Relaxed structures: CdSe/Zn0.3125Cd0.6875Se0.8125Te0.1875 on Zn0.125Cd0.875Se(001)

Each layer is strained to the substrate's lattice, and an alloy is one quasirandom cell.

Bulk Zn0.3125Cd0.6875Se0.8125Te0.1875, strained in its (001) plane (11 Cd, 13 Se, 3 Te and 5 Zn atoms), relaxed in r2SCAN+rVV10:
32
Lattice="8.5659 0 0 0 8.5659 0 0 0 12.0505" pbc="T T T"
Zn 8.531 4.298 0.736
Zn 8.527 8.55 0.741
Zn 4.32 4.289 0.89
Cd 4.32 8.558 0.94
Se 2.104 4.317 2.049
Se 6.472 4.189 2.172
Se 1.975 8.536 2.159
Se 6.597 0.091 2.279
Cd 2.032 2.176 3.615
Zn 6.542 2.166 3.614
Cd 2.121 6.392 3.691
Cd 6.446 6.392 3.673
Te 4.395 2.141 5.144
Se 8.447 2.159 5.158
Se 4.288 6.423 5.208
Se 8.561 6.417 5.227
Cd 8.52 0.012 6.717
Cd 8.524 4.276 6.727
Cd 4.338 4.359 6.864
Cd 4.332 8.487 6.865
Se 2.092 4.292 8.266
Se 2.089 8.555 8.281
Se 6.497 4.413 8.408
Se 6.488 8.437 8.421
Cd 2 2.147 9.799
Cd 6.551 2.148 9.802
Cd 1.997 6.415 9.848
Zn 6.554 6.418 9.85
Te 4.382 6.34 11.327
Te 4.274 2.226 11.376
Se 8.441 6.427 11.447
Se 8.56 2.138 11.516

A superlattice of the two layers (39 Cd, 44 Se, 4 Te and 9 Zn atoms), relaxed in r2SCAN:
96
Lattice="8.5659 0 0 0 8.5659 0 0 0 36.6666" pbc="T T T"
Cd 8.538 0.05 0.709
Cd 4.29 8.531 0.748
Cd 4.29 4.329 0.755
Cd 8.539 4.261 0.765
Se 2.122 0.015 2.276
Se 6.425 0 2.315
Se 2.135 4.28 2.298
Se 6.413 4.294 2.338
Cd 2.123 6.436 3.844
Cd 2.143 2.14 3.864
Cd 6.414 2.14 3.877
Cd 6.431 6.436 3.891
Se 0 2.143 5.427
Se 4.274 2.142 5.434
Se 0.008 6.427 5.441
Se 4.265 6.428 5.417
Cd 0 0.007 6.995
Cd 0 4.279 6.997
Cd 4.278 4.29 6.987
Cd 4.278 8.563 6.986
Se 6.418 0.001 8.547
Se 2.143 0.001 8.551
Se 2.143 4.28 8.557
Se 6.418 4.281 8.553
Cd 2.147 2.136 10.117
Cd 6.417 2.137 10.118
Cd 2.147 6.427 10.111
Cd 6.418 6.427 10.111
Se 0.002 2.122 11.671
Se 4.281 2.131 11.69
Se 0 6.437 11.661
Se 4.282 6.427 11.681
Cd 0.007 4.285 13.196
Cd 4.276 4.283 13.241
Cd 0.008 8.557 13.252
Cd 4.277 8.558 13.261
Se 2.122 4.292 14.784
Se 6.445 4.281 14.761
Se 2.139 8.543 14.836
Se 6.43 8.555 14.814
Cd 2.11 2.155 16.347
Cd 6.462 2.157 16.338
Cd 2.121 6.394 16.404
Cd 6.445 6.396 16.35
Se 4.291 2.25 17.844
Se 4.308 6.309 17.909
Se -0.001 2.126 17.953
Se 8.541 6.41 17.983
Cd 4.315 0.024 19.28
Zn 4.311 4.25 19.274
Zn 8.548 4.256 19.261
Zn 8.55 8.558 19.27
Se 2.142 4.278 20.529
Se 6.44 4.171 20.621
Se 2.032 8.553 20.626
Se 6.553 0.088 20.714
Cd 2.068 2.165 22.127
Zn 6.53 2.153 22.075
Cd 2.152 6.385 22.139
Cd 6.427 6.384 22.122
Se 8.445 2.154 23.621
Te 4.417 2.137 23.657
Se 0 6.415 23.661
Se 4.295 6.419 23.698
Cd 8.522 0 25.185
Cd 8.526 4.285 25.194
Cd 4.342 4.361 25.366
Cd 4.335 8.479 25.367
Se 2.086 4.295 26.759
Se 2.083 8.555 26.773
Se 6.509 4.413 26.904
Se 6.5 8.436 26.916
Cd 2.005 2.149 28.303
Cd 6.546 2.146 28.312
Cd 2.005 6.418 28.355
Zn 6.557 6.418 28.356
Te 4.388 6.351 29.845
Te 4.274 2.232 29.905
Se 8.561 2.142 30.029
Se 8.444 6.432 29.953
Zn 8.531 4.306 31.304
Zn 8.526 8.551 31.314
Zn 4.32 4.303 31.47
Cd 4.324 8.563 31.532
Se 2.094 4.341 32.628
Se 1.966 8.527 32.743
Se 6.481 4.213 32.761
Se 6.607 0.094 32.878
Cd 1.996 2.186 34.172
Zn 6.568 2.187 34.203
Cd 2.091 6.396 34.31
Cd 6.47 6.401 34.304
Te 4.371 2.152 35.669
Se 8.457 2.183 35.777
Se 4.279 6.427 35.805
Se 8.563 6.415 35.911
